Relaxed structures: Fm-3m NbN(100) on Cmcm TiSi2(010)

5 cells of NbN(100) on 4 of TiSi2(010), with [031] along [100]; the film is strained by +2.3% and +1.2% in the plane and −0.4% along its normal. The learned potential PET-MAD placed the film on the substrate, for up to three pairs of terminations. DFT then relaxed up to 6 Å on each side of the interface, with the rest of the substrate held and the rest of the film rigid, and the same atoms of each slab alone.

The strained slab of Fm-3m NbN(100) alone (30 N and 30 Nb atoms), relaxed in r2SCAN+rVV10:
60
Lattice="7.0448 0 0 0 7.1268 0 0 0 25.6" pbc="T T F"
N 5.992 2.916 7.142
N 3.155 1.606 7.161
N 1.826 4.427 7.247
N 4.634 5.798 7.231
N 0.364 0.092 7.311
Nb 5.227 0.801 7.503
Nb 1.02 2.325 7.495
Nb 3.942 3.666 7.47
Nb 6.745 4.999 7.516
Nb 2.545 6.632 7.506
Nb 3.264 1.382 9.423
Nb 6.126 3.056 9.432
Nb 0.475 0.172 9.492
N 3.894 3.667 9.497
Nb 1.632 4.313 9.477
Nb 4.545 5.95 9.489
N 5.446 0.906 9.583
N 1.192 2.188 9.592
N 6.645 5.251 9.594
N 2.43 6.401 9.605
N 3.056 1.621 11.634
N 5.92 2.868 11.649
N 1.929 4.521 11.678
N 4.701 5.685 11.697
N 0.39 0.134 11.762
Nb 5.133 0.749 11.778
Nb 0.982 2.498 11.787
Nb 3.899 3.563 11.784
Nb 6.828 4.949 11.78
Nb 2.685 6.667 11.79
Nb 0.401 0.145 13.897
N 5.333 0.858 13.897
Nb 3.219 1.571 13.897
N 1.106 2.283 13.897
Nb 6.037 2.996 13.897
N 3.924 3.708 13.897
Nb 1.81 4.421 13.897
N 6.742 5.134 13.897
Nb 4.628 5.847 13.897
N 2.515 6.559 13.897
N 0.406 0.152 16.052
N 3.224 1.577 16.052
N 6.042 3.003 16.052
N 1.815 4.428 16.052
N 4.633 5.854 16.052
Nb 5.338 0.863 16.216
Nb 1.112 2.289 16.216
Nb 3.929 3.714 16.216
Nb 6.747 5.139 16.216
Nb 2.521 6.565 16.216
Nb 0.41 0.149 18.135
Nb 3.228 1.574 18.135
Nb 6.046 2.999 18.135
Nb 1.819 4.425 18.135
Nb 4.637 5.85 18.135
N 5.344 0.863 18.403
N 1.117 2.288 18.403
N 3.935 3.713 18.403
N 6.753 5.139 18.403
N 2.526 6.564 18.403

The interface (30 N, 30 Nb, 32 Si and 16 Ti atoms), relaxed in r2SCAN+rVV10:
108
Lattice="7.0448 0 0 0 7.1268 0 0 0 38.4" pbc="T T F"
Si 1.762 0.889 6.649
Si 5.284 0.889 6.649
Si 1.762 4.452 6.649
Si 5.284 4.452 6.649
Ti 0 2.671 7.239
Ti 3.522 2.671 7.239
Ti 0 6.235 7.239
Ti 3.522 6.235 7.239
Si 0.002 0.893 9.191
Si 3.524 0.893 9.191
Si 1.763 2.675 9.213
Si 5.285 2.675 9.213
Si 0.002 4.457 9.191
Si 3.524 4.457 9.191
Si 1.763 6.238 9.213
Si 5.285 6.238 9.213
Ti 1.761 0.891 11.208
Ti 5.284 0.891 11.208
Ti 1.761 4.454 11.208
Ti 5.284 4.454 11.208
Si 0 2.673 11.78
Si 3.522 2.673 11.78
Si 0 6.236 11.78
Si 3.522 6.236 11.78
Si 0 0.891 13.357
Si 3.522 0.891 13.357
Si 0 4.454 13.357
Si 3.522 4.454 13.357
Ti 1.762 2.683 13.94
Ti 5.288 2.68 13.939
Ti 1.762 6.227 13.938
Ti 5.282 6.23 13.935
Si 1.756 0.905 15.942
Si 5.284 0.905 15.885
Si 5.29 4.447 15.926
Si 0.01 6.238 15.909
Si 3.515 6.233 15.91
Si 0.015 2.677 15.972
Si 3.513 2.676 15.966
Si 1.761 4.443 15.991
Ti 0.011 0.878 17.875
Ti 3.528 0.916 17.877
Si 5.265 6.241 17.874
Ti 3.533 4.415 18.012
Ti 0.006 4.468 17.978
Si 5.306 2.633 18.374
Si 1.788 6.245 18.388
Si 1.73 2.58 18.946
Nb 5.16 6.14 20.324
Nb 3.96 1.975 20.636
N 4.359 4.168 20.568
Nb 2.221 4.868 20.642
N 0.057 5.302 20.566
Nb 0.999 0.214 20.714
Nb 6.458 3.169 20.686
N 5.935 0.984 20.814
N 1.673 2.546 20.773
N 3.191 6.903 20.833
Nb 4.579 3.84 22.667
Nb 0.379 5.487 22.712
N 2.459 4.586 22.844
N 0.911 0.482 22.88
Nb 5.854 1.244 22.91
N 3.718 1.752 22.872
Nb 1.676 2.502 22.933
N 6.697 3.356 22.858
N 5.195 6.096 22.874
Nb 3.01 6.726 22.889
N 4.359 4.002 24.917
Nb 1.122 0.237 25.045
Nb 6.459 3.14 25.037
Nb 2.295 4.9 25.032
N 0.169 5.294 24.969
Nb 5.187 5.905 25.046
N 6.003 0.933 25.074
Nb 4.005 1.945 25.051
N 1.689 2.545 25.075
N 3.261 6.933 25.052
N 1.015 0.402 27.197
Nb 5.946 1.115 27.197
N 3.833 1.828 27.197
Nb 1.719 2.54 27.197
N 6.651 3.253 27.197
Nb 4.537 3.966 27.197
N 2.424 4.678 27.197
Nb 0.31 5.391 27.197
N 5.242 6.104 27.197
Nb 3.128 6.816 27.197
N 5.951 1.122 29.352
N 1.724 2.547 29.352
N 4.542 3.973 29.352
N 0.315 5.398 29.352
N 3.133 6.823 29.352
Nb 1.02 0.408 29.516
Nb 3.838 1.833 29.516
Nb 6.656 3.259 29.516
Nb 2.429 4.684 29.516
Nb 5.247 6.109 29.516
Nb 5.955 1.118 31.435
Nb 1.728 2.544 31.435
Nb 4.546 3.969 31.435
Nb 0.319 5.395 31.435
Nb 3.137 6.82 31.435
N 1.026 0.407 31.703
N 3.844 1.833 31.703
N 6.662 3.258 31.703
N 2.435 4.683 31.703
N 5.253 6.109 31.703

The interface (30 N, 30 Nb, 32 Si and 16 Ti atoms), relaxed in r2SCAN+rVV10:
108
Lattice="7.0448 0 0 0 7.1268 0 0 0 38.4" pbc="T T F"
Ti 3.519 0.891 6.737
Ti 7.042 0.891 6.737
Ti 3.519 4.454 6.737
Ti 7.042 4.454 6.737
Si 1.758 2.673 6.92
Si 5.28 2.673 6.92
Si 1.758 6.236 6.92
Si 5.28 6.236 6.92
Si 1.76 0.889 8.648
Si 5.283 0.889 8.648
Si 1.76 4.453 8.648
Si 5.283 4.453 8.648
Ti 0.001 2.67 9.316
Ti 3.523 2.67 9.316
Ti 0.001 6.234 9.316
Ti 3.523 6.234 9.316
Si 0 0.891 11.27
Si 3.522 0.891 11.27
Si 1.761 2.673 11.277
Si 5.284 2.673 11.277
Si 0 4.454 11.27
Si 3.522 4.454 11.27
Si 1.761 6.236 11.277
Si 5.284 6.236 11.277
Ti 1.761 0.891 13.257
Ti 5.284 0.891 13.257
Ti 1.761 4.454 13.257
Ti 5.284 4.454 13.257
Si 0.002 2.674 13.804
Si 3.525 2.683 13.834
Si 3.521 6.225 13.833
Si 7.043 6.235 13.803
Si 3.523 0.891 15.397
Si 7.044 0.891 15.378
Si 0 4.454 15.378
Si 3.522 4.454 15.458
Ti 1.766 2.646 16.007
Ti 5.315 2.686 16.008
Ti 1.73 6.223 16.007
Ti 5.279 6.261 16.007
Si 1.726 0.874 18.037
Si 5.317 0.908 18.034
Si 3.627 2.673 18.026
Si 1.778 4.363 17.985
Si 5.266 4.547 17.992
Si 3.416 6.235 18.027
Si 0.027 2.665 18.058
Si 7.018 6.244 18.056
Nb 3.521 4.45 20.061
Nb 2.244 0.174 20.625
Nb 4.795 1.588 20.629
N 2.741 2.41 20.718
Nb 0.693 3.158 20.667
N 5.543 3.674 20.72
N 1.493 5.227 20.721
Nb 6.333 5.765 20.657
N 4.289 6.489 20.723
N 7.039 0.89 20.817
N 1.99 0.095 22.849
Nb 7.001 0.867 22.804
Nb 2.909 2.172 22.769
Nb 5.77 3.863 22.776
N 3.513 4.452 22.812
Nb 1.282 5.054 22.785
Nb 4.132 6.744 22.783
N 5.027 1.707 22.851
N 0.774 2.902 22.86
N 6.251 5.988 22.863
N 2.695 2.441 24.973
Nb 0.585 3.233 25.043
N 5.497 3.621 24.98
Nb 3.505 4.426 24.955
N 1.537 5.293 24.983
N 4.325 6.44 24.982
Nb 2.299 0.312 25.056
N 7.036 0.89 25.085
Nb 4.745 1.468 25.054
Nb 6.456 5.685 25.057
N 2.11 0.178 27.183
Nb 7.041 0.891 27.183
N 4.928 1.604 27.183
Nb 2.814 2.316 27.183
N 0.701 3.029 27.183
Nb 5.632 3.742 27.183
N 3.519 4.455 27.183
Nb 1.405 5.167 27.183
N 6.337 5.88 27.183
Nb 4.223 6.593 27.183
N 0.001 0.898 29.338
N 2.819 2.323 29.338
N 5.637 3.749 29.338
N 1.41 5.174 29.338
N 4.228 6.6 29.338
Nb 2.116 0.184 29.502
Nb 4.934 1.609 29.502
Nb 0.707 3.035 29.502
Nb 3.525 4.46 29.502
Nb 6.343 5.885 29.502
Nb 0.005 0.895 31.421
Nb 2.823 2.32 31.421
Nb 5.641 3.745 31.421
Nb 1.414 5.171 31.421
Nb 4.232 6.596 31.421
N 2.121 0.183 31.688
N 4.939 1.609 31.688
N 0.713 3.034 31.688
N 3.53 4.46 31.688
N 6.348 5.885 31.688
